Relaxed structures: Al0.625Ga0.375As/In0.1875Al0.8125As0.25P0.75 on AlAs(110)

Each layer is strained to the substrate's lattice, and an alloy is one quasirandom cell.

Bulk In0.1875Al0.8125As0.25P0.75, strained in its (110) plane (13 Al, 4 As, 3 In and 12 P atoms), relaxed in r2SCAN+rVV10:
32
Lattice="8.0115 0 0 0 11.33 0 0 0 7.838" pbc="T T T"
As 2.112 4.181 0.966
Al 4.033 5.717 0.987
In 7.989 5.694 0.994
As 2.112 9.799 0.985
P 5.903 9.824 0.977
Al 4.035 11.323 0.996
In 7.99 11.286 0.966
P 5.897 4.273 1.065
P 4.028 1.413 2.96
As 7.987 1.529 3.039
Al 2.075 2.83 3.009
Al 5.932 2.888 2.971
P 4.014 7.079 2.961
P 7.998 7.184 3.043
Al 2.027 8.415 2.975
Al 5.976 8.501 2.975
P 5.997 4.379 4.811
P 2.022 4.292 4.905
Al 0.005 5.685 4.884
Al 4.003 5.677 4.892
As 2.018 9.917 4.892
P 5.991 9.931 4.906
Al 4.042 11.322 4.888
Al 7.974 11.298 4.917
P 3.929 1.325 6.845
P 0.081 1.432 6.757
Al 2.036 2.787 6.78
In 5.978 2.838 6.825
P 4.026 7.06 6.837
P 7.991 7.161 6.757
Al 2.033 8.408 6.821
Al 5.973 8.49 6.825

A superlattice of the two layers (46 Al, 40 As, 12 Ga, 6 In and 24 P atoms), relaxed in r2SCAN:
128
Lattice="8.0115 0 0 0 11.33 0 0 0 31.6789" pbc="T T T"
Al 3.988 0.003 0.937
As 2 4.258 0.941
As 6.009 9.922 0.94
Al 0.019 0.002 0.966
Al 0.017 5.723 0.96
Ga 3.992 5.718 0.954
As 2.004 9.886 0.99
As 6.014 4.346 1.081
As 4.004 1.434 2.946
As 0 1.438 2.961
Al 2.005 2.862 2.962
Al 6.005 2.857 3.009
As 0.006 7.119 2.977
As 4 7.115 2.977
Al 2.005 8.525 3.015
Al 6.007 8.527 2.967
Ga 4.007 0.032 4.973
Al 8.009 0.038 4.977
As 2.003 4.271 4.97
As 6.008 4.27 5.005
Ga 4.007 5.69 4.974
Ga 8.01 5.694 4.973
As 6.011 9.944 4.97
As 2 9.955 4.994
As 4.007 1.448 6.981
As 8.01 1.452 6.975
Al 2.005 2.863 6.977
Al 6.006 2.863 7.001
As 0 7.11 6.974
As 4.005 7.109 6.977
Ga 2.005 8.527 6.984
Ga 6.007 8.528 6.976
Al 0 0.025 8.964
Al 4.006 0.025 8.981
As 2.002 4.277 8.981
As 6.01 4.279 8.997
Al 0 5.693 8.974
Ga 4.006 5.697 8.984
As 2.003 9.943 8.987
As 6.008 9.941 8.989
As 0.001 1.443 10.96
As 4.004 1.451 10.986
Al 2.002 2.865 10.988
Al 6.009 2.859 10.995
As 0.001 7.11 10.967
As 4.004 7.119 10.984
Al 2.001 8.524 10.983
Al 6.01 8.521 10.995
Ga 4.009 0.025 12.987
Al 8.006 0.037 12.964
As 2.008 4.275 12.999
As 6.003 4.275 12.996
Ga 4.01 5.69 12.974
Ga 8.006 5.699 12.971
As 2.004 9.948 12.977
As 6.006 9.944 12.999
As 7.996 1.516 14.899
As 7.997 7.174 14.92
As 4.02 1.388 15.025
Al 2.038 2.835 14.99
Al 5.969 2.878 15.009
As 4.018 7.056 15.003
Ga 2.042 8.505 14.956
Ga 5.965 8.547 15.021
As 2.11 4.171 17.031
P 5.897 4.173 16.991
In 7.969 5.639 17.026
Al 4.049 5.657 17.039
As 2.108 9.827 16.999
P 5.903 9.819 17.038
In 7.971 11.287 16.99
Al 4.052 11.313 17.061
P 4.03 1.396 19.013
Al 5.936 2.86 18.966
P 4.022 7.049 18.986
Al 2.027 8.383 18.962
Al 5.981 8.469 19.007
As 7.989 1.508 19.079
Al 2.075 2.8 19.054
P 7.995 7.15 19.061
P 5.997 4.356 20.807
P 2.021 4.269 20.939
Al 0.006 5.661 20.909
Al 4.002 5.652 20.919
As 2.019 9.877 20.896
P 5.993 9.901 20.933
Al 4.042 11.288 20.92
Al 7.977 11.266 20.947
P 0.082 1.398 22.79
Al 2.034 2.759 22.807
In 5.979 2.81 22.825
P 7.991 7.131 22.787
Al 2.032 8.38 22.838
Al 5.975 8.461 22.848
P 3.927 1.296 22.87
P 4.026 7.033 22.863
As 2.112 4.151 24.829
Al 4.034 5.684 24.846
As 2.11 9.769 24.843
P 5.903 9.797 24.832
In 7.99 11.261 24.849
P 5.898 4.239 24.912
In 7.99 5.665 24.866
Al 4.034 11.293 24.854
P 4.029 1.38 26.813
Al 5.93 2.863 26.826
P 4.015 7.046 26.819
Al 2.028 8.384 26.835
Al 5.975 8.474 26.825
As 7.986 1.503 26.931
Al 2.077 2.797 26.868
P 7.996 7.158 26.918
P 5.997 4.349 28.669
P 5.995 9.899 28.748
Al 4.039 11.296 28.743
P 2.015 4.265 28.752
Al 0.007 5.651 28.755
Al 3.997 5.653 28.756
As 2.017 9.883 28.754
Al 7.98 11.263 28.808
Al 2.005 2.786 30.637
Al 6.006 8.44 30.647
P 0.099 1.343 30.705
P 3.915 1.353 30.663
In 6.015 2.792 30.674
P 4.011 7.078 30.675
P 8.004 7.071 30.682
Al 2.004 8.402 30.706
